Relaxed structures: Fd-3m TiW(111) [bcc (111)] on Pnma Ni2Si(100)

3 cells of TiW(111) on 2 of Ni2Si(100), with [11-2] along [010]; the film is strained by +4.0% and −4.8% in the plane and +0.6% along its normal. The learned potential PET-MAD placed the film on the substrate, for up to three pairs of terminations. DFT then relaxed up to 6 Å on each side of the interface, with the rest of the substrate held and the rest of the film rigid, and the same atoms of each slab alone.

The interface (40 Ni, 20 Si, 24 Ti and 24 W atoms), relaxed in r2SCAN+rVV10:
108
Lattice="-7.396 0 0 -3.698 -6.9961 0 0 0 40.32" pbc="T T F"
Ni -10.17 -6.54 7.185
Ni -6.472 -6.54 7.185
Si -6.472 -4.263 7.27
Si -2.773 -4.263 7.27
Si -4.623 -0.712 7.65
Si -0.925 -0.712 7.65
Ni -8.321 -3.014 7.78
Ni -4.623 -3.014 7.78
Ni -8.321 -5.383 8.342
Ni -4.623 -5.383 8.342
Ni -6.471 -1.559 8.742
Ni -2.773 -1.559 8.742
Si -10.168 -6.249 9.503
Si -6.47 -6.249 9.503
Ni -6.471 -3.946 9.542
Ni -2.773 -3.946 9.542
Si -8.319 -2.735 10.049
Si -4.621 -2.735 10.049
Ni -4.622 -0.441 10.128
Ni -0.924 -0.441 10.128
Ni -8.321 -5.031 10.836
Ni -4.623 -5.031 10.836
Ni -6.472 -2.026 11.24
Ni -2.774 -2.026 11.24
Ni -10.17 -6.581 11.812
Ni -6.472 -6.581 11.812
Si -6.472 -4.297 12.019
Si -2.773 -4.297 12.019
Si -4.622 -0.798 12.422
Si -0.925 -0.798 12.422
Ni -8.32 -3.08 12.609
Ni -4.622 -3.08 12.609
Ni -8.317 -5.562 13.241
Ni -4.62 -5.587 13.295
Ni -6.524 -1.407 13.701
Ni -2.717 -1.401 13.698
Ni -6.459 -3.888 14.287
Ni -2.778 -3.889 14.281
Si -10.199 -6.167 14.544
Si -6.437 -6.169 14.548
Si -8.316 -2.635 14.828
Si -4.618 -2.679 14.863
Ni -4.627 -0.4 14.937
Ni -0.917 -0.425 15.283
Ni -8.314 -4.966 15.629
Ni -4.602 -4.853 15.768
Ni -6.325 -1.947 16.206
Ni -2.912 -1.913 16.176
Ni -10.224 -6.529 16.801
Ni -6.333 -6.43 16.811
Si -6.47 -4.165 16.96
Si -2.762 -4.23 16.964
Ni -8.364 -2.922 17.056
Si -4.58 -0.62 17.13
Ni -4.566 -3.012 17.831
Si -0.904 -0.703 17.809
Ni -8.271 -5.389 18.078
Ni -3.16 -0.839 18.811
Ni -3.386 -5.357 18.867
Ni -6.899 -2.959 18.889
Ti -5.816 -5.386 19.29
Ti -2.095 -3.068 19.327
Ti -5.856 -0.69 19.331
W -0.889 -0.707 20.443
W -8.301 -5.375 20.541
W -4.585 -3.041 20.456
W -3.382 -0.713 21.325
W -3.391 -5.369 21.362
W -7.072 -3.043 21.358
Ti -5.856 -5.384 22.18
Ti -2.18 -3.037 22.193
Ti -5.863 -0.717 22.202
Ti -8.324 -5.37 23.196
Ti -4.626 -3.042 23.189
Ti -0.93 -0.716 23.186
W -3.412 -5.375 24.098
W -7.103 -3.032 24.096
W -3.405 -0.708 24.097
W -5.881 -5.38 25.01
W -2.183 -3.048 25.01
W -5.881 -0.716 25.01
Ti -8.35 -5.38 25.932
Ti -4.652 -3.048 25.932
Ti -0.954 -0.716 25.932
Ti -3.405 -5.379 26.857
Ti -7.103 -3.047 26.857
Ti -3.405 -0.715 26.857
W -5.874 -5.38 27.781
W -2.176 -3.048 27.781
W -5.874 -0.716 27.781
W -8.355 -5.381 28.686
W -4.657 -3.049 28.686
W -0.959 -0.717 28.686
Ti -3.429 -5.381 29.593
Ti -7.127 -3.049 29.593
Ti -3.429 -0.717 29.593
Ti -5.905 -5.379 30.537
Ti -2.207 -3.047 30.537
Ti -5.905 -0.715 30.537
W -8.385 -5.383 31.525
W -4.687 -3.051 31.525
W -0.989 -0.719 31.525
W -3.496 -5.388 32.224
W -7.194 -3.056 32.224
W -3.496 -0.724 32.224
Ti -5.973 -5.383 33.225
Ti -2.275 -3.051 33.225
Ti -5.973 -0.719 33.225

The strained slab of Fd-3m TiW(111) [bcc (111)] alone (24 Ti and 24 W atoms), relaxed in r2SCAN+rVV10:
48
Lattice="-7.396 0 0 -3.698 -6.9961 0 0 0 26.88" pbc="T T F"
Ti -5.81 -5.337 6.608
Ti -2.112 -3.014 6.608
Ti -5.815 -0.678 6.608
W -8.27 -5.345 7.623
W -4.572 -3.011 7.623
W -0.875 -0.68 7.623
W -3.384 -5.352 8.301
W -7.081 -3.019 8.301
W -3.384 -0.687 8.301
Ti -5.862 -5.351 9.265
Ti -2.164 -3.02 9.265
Ti -5.862 -0.688 9.265
Ti -8.33 -5.346 10.219
Ti -4.632 -3.014 10.219
Ti -0.934 -0.682 10.218
W -3.413 -5.347 11.137
W -7.111 -3.015 11.137
W -3.413 -0.683 11.138
W -5.883 -5.357 12.058
W -2.185 -3.025 12.058
W -5.883 -0.693 12.058
Ti -8.351 -5.357 12.98
Ti -4.653 -3.025 12.98
Ti -0.955 -0.693 12.98
Ti -3.406 -5.356 13.905
Ti -7.104 -3.024 13.905
Ti -3.406 -0.692 13.905
W -5.876 -5.357 14.829
W -2.178 -3.025 14.829
W -5.876 -0.693 14.829
W -8.357 -5.358 15.734
W -4.659 -3.026 15.734
W -0.961 -0.694 15.734
Ti -3.431 -5.358 16.642
Ti -7.129 -3.026 16.642
Ti -3.431 -0.694 16.642
Ti -5.907 -5.356 17.585
Ti -2.209 -3.024 17.585
Ti -5.907 -0.692 17.585
W -8.386 -5.36 18.573
W -4.688 -3.028 18.573
W -0.99 -0.696 18.573
W -3.497 -5.365 19.272
W -7.195 -3.033 19.272
W -3.497 -0.701 19.272
Ti -5.974 -5.36 20.273
Ti -2.276 -3.028 20.273
Ti -5.974 -0.696 20.273

The interface (40 Ni, 20 Si, 24 Ti and 24 W atoms), relaxed in r2SCAN+rVV10:
108
Lattice="-7.396 0 0 -3.698 -6.9961 0 0 0 40.32" pbc="T T F"
Ni -10.17 -6.54 7.261
Ni -6.472 -6.54 7.261
Si -6.472 -4.263 7.345
Si -2.773 -4.263 7.345
Si -4.623 -0.712 7.725
Si -0.925 -0.712 7.725
Ni -8.321 -3.014 7.855
Ni -4.623 -3.014 7.855
Ni -8.321 -5.383 8.417
Ni -4.623 -5.383 8.417
Ni -6.471 -1.559 8.818
Ni -2.773 -1.559 8.818
Si -10.168 -6.249 9.578
Si -6.47 -6.249 9.578
Ni -6.471 -3.946 9.617
Ni -2.773 -3.946 9.617
Si -8.319 -2.735 10.124
Si -4.621 -2.735 10.124
Ni -4.622 -0.441 10.203
Ni -0.924 -0.441 10.203
Ni -8.321 -5.031 10.911
Ni -4.623 -5.031 10.911
Ni -6.472 -2.026 11.315
Ni -2.774 -2.026 11.315
Ni -10.17 -6.581 11.888
Ni -6.472 -6.581 11.888
Si -6.472 -4.297 12.094
Si -2.773 -4.297 12.094
Si -4.622 -0.798 12.497
Si -0.925 -0.798 12.497
Ni -8.32 -3.08 12.684
Ni -4.622 -3.08 12.684
Ni -8.325 -5.565 13.312
Ni -4.612 -5.585 13.365
Ni -6.516 -1.393 13.772
Ni -2.72 -1.403 13.773
Ni -6.462 -3.874 14.36
Ni -2.782 -3.89 14.354
Si -10.195 -6.166 14.637
Si -6.441 -6.157 14.599
Si -4.617 -2.672 14.94
Si -8.322 -2.631 14.91
Ni -4.613 -0.395 15.032
Ni -0.928 -0.416 15.343
Ni -8.32 -4.955 15.692
Ni -4.607 -4.855 15.835
Ni -6.341 -1.942 16.266
Ni -2.901 -1.923 16.268
Ni -10.249 -6.52 16.896
Ni -6.386 -6.436 16.854
Si -6.467 -4.173 17.034
Si -2.769 -4.232 17.051
Ni -8.35 -2.94 17.15
Si -4.605 -0.644 17.228
Si -0.966 -0.708 17.81
Ni -4.585 -3.01 17.888
Ni -8.287 -5.403 18.148
Ni -3.184 -0.817 18.924
Ni -3.358 -5.326 18.995
Ni -6.912 -3.065 19.018
Ti -5.769 -5.424 19.318
Ti -2.09 -3.065 19.395
Ti -5.943 -0.73 19.363
Ti -4.614 -3.06 20.469
Ti -0.921 -0.731 20.511
Ti -8.307 -5.415 20.556
W -3.391 -0.742 21.434
W -3.41 -5.396 21.477
W -7.097 -3.054 21.476
W -5.887 -5.401 22.25
W -2.197 -3.058 22.262
W -5.885 -0.733 22.264
Ti -4.683 -3.061 23.237
Ti -0.974 -0.735 23.248
Ti -8.374 -5.396 23.259
Ti -3.421 -0.729 24.146
Ti -3.434 -5.386 24.15
Ti -7.116 -3.058 24.158
W -5.88 -5.392 25.082
W -2.182 -3.06 25.082
W -5.88 -0.728 25.082
W -8.352 -5.392 25.996
W -4.654 -3.06 25.996
W -0.956 -0.728 25.996
Ti -3.425 -5.392 26.918
Ti -7.123 -3.06 26.918
Ti -3.425 -0.728 26.918
Ti -5.876 -5.391 27.843
Ti -2.178 -3.059 27.843
Ti -5.876 -0.727 27.843
W -8.361 -5.393 28.751
W -4.663 -3.061 28.751
W -0.965 -0.729 28.751
W -3.444 -5.394 29.66
W -7.142 -3.062 29.66
W -3.444 -0.73 29.66
Ti -5.912 -5.393 30.593
Ti -2.214 -3.061 30.593
Ti -5.912 -0.729 30.593
Ti -8.366 -5.394 31.566
Ti -4.668 -3.062 31.566
Ti -0.97 -0.73 31.566
W -3.478 -5.401 32.356
W -7.176 -3.069 32.356
W -3.478 -0.737 32.356
W -5.978 -5.405 33.142
W -2.28 -3.073 33.142
W -5.978 -0.741 33.142

The strained slab of Fd-3m TiW(111) [bcc (111)] alone (24 Ti and 24 W atoms), relaxed in r2SCAN+rVV10:
48
Lattice="-7.396 0 0 -3.698 -6.9961 0 0 0 26.88" pbc="T T F"
Ti -5.638 -5.838 6.685
Ti -2.625 -3.034 6.728
Ti -5.642 -0.24 6.684
Ti -4.939 -3.037 7.539
Ti -8.22 -5.187 7.607
Ti -0.821 -0.904 7.614
W -3.456 -5.351 8.324
W -3.457 -0.728 8.327
W -7.167 -3.045 8.655
W -5.914 -5.394 9.336
W -2.25 -3.045 9.337
W -5.91 -0.69 9.332
Ti -8.408 -5.394 10.279
Ti -4.684 -3.044 10.279
Ti -1.014 -0.702 10.28
Ti -3.461 -5.37 11.151
Ti -7.145 -3.042 11.243
Ti -3.462 -0.71 11.155
W -5.918 -5.371 12.116
W -2.22 -3.039 12.116
W -5.918 -0.707 12.116
W -8.391 -5.371 13.029
W -4.693 -3.039 13.029
W -0.995 -0.707 13.029
Ti -3.463 -5.371 13.951
Ti -7.162 -3.039 13.951
Ti -3.463 -0.707 13.951
Ti -5.914 -5.37 14.876
Ti -2.216 -3.038 14.876
Ti -5.914 -0.706 14.876
W -8.399 -5.372 15.784
W -4.701 -3.04 15.784
W -1.003 -0.708 15.784
W -3.482 -5.373 16.693
W -7.18 -3.041 16.693
W -3.482 -0.709 16.693
Ti -5.951 -5.372 17.627
Ti -2.253 -3.041 17.627
Ti -5.951 -0.708 17.627
Ti -8.405 -5.373 18.599
Ti -4.707 -3.041 18.599
Ti -1.009 -0.709 18.599
W -3.517 -5.38 19.389
W -7.215 -3.048 19.389
W -3.517 -0.716 19.389
W -6.017 -5.385 20.175
W -2.319 -3.053 20.175
W -6.017 -0.721 20.175

The interface (40 Ni, 20 Si, 24 Ti and 24 W atoms), relaxed in r2SCAN+rVV10:
108
Lattice="-7.396 0 0 -3.698 -6.9961 0 0 0 40.32" pbc="T T F"
Ni -10.17 -6.54 7.246
Ni -6.472 -6.54 7.246
Si -6.472 -4.263 7.331
Si -2.773 -4.263 7.331
Si -4.623 -0.712 7.711
Si -0.925 -0.712 7.711
Ni -8.321 -3.014 7.84
Ni -4.623 -3.014 7.84
Ni -8.321 -5.383 8.403
Ni -4.623 -5.383 8.403
Ni -6.471 -1.559 8.803
Ni -2.773 -1.559 8.803
Si -10.168 -6.249 9.564
Si -6.47 -6.249 9.564
Ni -6.471 -3.946 9.602
Ni -2.773 -3.946 9.602
Si -8.319 -2.735 10.11
Si -4.621 -2.735 10.11
Ni -4.622 -0.441 10.189
Ni -0.924 -0.441 10.189
Ni -8.321 -5.031 10.896
Ni -4.623 -5.031 10.896
Ni -6.472 -2.026 11.301
Ni -2.774 -2.026 11.301
Ni -10.17 -6.581 11.873
Ni -6.472 -6.581 11.873
Si -6.472 -4.297 12.079
Si -2.773 -4.297 12.079
Si -4.622 -0.798 12.483
Si -0.925 -0.798 12.483
Ni -8.32 -3.08 12.669
Ni -4.622 -3.08 12.669
Ni -8.318 -5.566 13.3
Ni -4.622 -5.59 13.355
Ni -6.524 -1.389 13.762
Ni -2.722 -1.384 13.761
Ni -6.458 -3.885 14.33
Ni -2.784 -3.874 14.332
Si -6.441 -6.16 14.63
Si -10.203 -6.148 14.623
Si -4.624 -2.66 14.915
Si -8.318 -2.631 14.898
Ni -4.634 -0.385 15.034
Ni -0.922 -0.418 15.354
Ni -8.313 -4.932 15.673
Ni -4.612 -4.829 15.822
Ni -6.347 -1.972 16.249
Ni -2.915 -1.911 16.236
Ni -10.232 -6.521 16.868
Ni -6.358 -6.434 16.886
Si -6.466 -4.195 17.092
Si -2.767 -4.219 17.061
Ni -8.368 -2.928 17.144
Si -4.624 -0.66 17.23
Ni -4.58 -3.009 17.85
Si -0.9 -0.695 17.819
Ni -8.305 -5.408 18.089
Ni -3.145 -0.844 18.873
Ni -3.346 -5.345 18.982
Ni -6.895 -2.943 18.984
W -5.844 -5.361 19.489
W -2.073 -3.083 19.497
W -5.806 -0.662 19.503
W -4.548 -3.03 20.431
W -0.86 -0.684 20.42
W -8.275 -5.349 20.516
Ti -3.337 -0.703 21.326
Ti -3.367 -5.352 21.401
Ti -7.027 -3.021 21.38
Ti -5.811 -5.362 22.204
Ti -2.114 -3.029 22.22
Ti -5.794 -0.683 22.224
W -8.277 -5.355 23.206
W -4.581 -3.023 23.178
W -0.884 -0.695 23.172
W -3.372 -5.359 24.106
W -7.064 -3.025 24.098
W -3.367 -0.7 24.091
Ti -5.84 -5.366 25.01
Ti -2.142 -3.034 25.01
Ti -5.84 -0.702 25.01
Ti -8.29 -5.365 25.935
Ti -4.592 -3.033 25.935
Ti -0.894 -0.701 25.935
W -3.364 -5.367 26.859
W -7.062 -3.034 26.859
W -3.364 -0.702 26.859
W -5.836 -5.366 27.772
W -2.138 -3.034 27.772
W -5.836 -0.702 27.772
Ti -8.314 -5.367 28.676
Ti -4.616 -3.035 28.676
Ti -0.918 -0.703 28.676
Ti -3.381 -5.366 29.594
Ti -7.079 -3.034 29.594
Ti -3.381 -0.702 29.594
W -5.883 -5.366 30.553
W -2.186 -3.034 30.553
W -5.883 -0.702 30.553
W -8.354 -5.367 31.499
W -4.656 -3.035 31.499
W -0.958 -0.703 31.499
Ti -3.49 -5.368 32.244
Ti -7.188 -3.036 32.244
Ti -3.49 -0.704 32.244
Ti -6.056 -5.364 33.165
Ti -2.358 -3.032 33.165
Ti -6.056 -0.7 33.165

The strained slab of Fd-3m TiW(111) [bcc (111)] alone (24 Ti and 24 W atoms), relaxed in r2SCAN+rVV10:
48
Lattice="-7.396 0 0 -3.698 -6.9961 0 0 0 26.88" pbc="T T F"
W -5.805 -5.34 6.778
W -2.106 -3.008 6.778
W -5.804 -0.676 6.778
W -8.273 -5.333 7.497
W -4.575 -3.001 7.497
W -0.877 -0.668 7.497
Ti -3.34 -5.329 8.177
Ti -7.038 -2.997 8.177
Ti -3.34 -0.665 8.177
Ti -5.822 -5.327 9.253
Ti -2.123 -2.995 9.253
Ti -5.821 -0.663 9.253
W -8.307 -5.32 10.156
W -4.609 -2.988 10.156
W -0.911 -0.656 10.156
W -3.381 -5.329 11.04
W -7.079 -2.997 11.04
W -3.381 -0.665 11.04
Ti -5.857 -5.328 11.968
Ti -2.159 -2.996 11.968
Ti -5.857 -0.664 11.968
Ti -8.308 -5.327 12.893
Ti -4.61 -2.995 12.893
Ti -0.912 -0.663 12.893
W -3.381 -5.328 13.817
W -7.08 -2.996 13.817
W -3.381 -0.664 13.817
W -5.854 -5.328 14.731
W -2.156 -2.996 14.731
W -5.854 -0.664 14.731
Ti -8.332 -5.328 15.634
Ti -4.634 -2.996 15.634
Ti -0.936 -0.664 15.634
Ti -3.399 -5.328 16.552
Ti -7.097 -2.996 16.552
Ti -3.399 -0.664 16.552
W -5.901 -5.328 17.511
W -2.203 -2.996 17.511
W -5.901 -0.664 17.511
W -8.372 -5.329 18.457
W -4.674 -2.997 18.457
W -0.976 -0.665 18.457
Ti -3.508 -5.33 19.202
Ti -7.206 -2.998 19.202
Ti -3.508 -0.666 19.202
Ti -6.074 -5.325 20.123
Ti -2.376 -2.993 20.123
Ti -6.074 -0.661 20.123
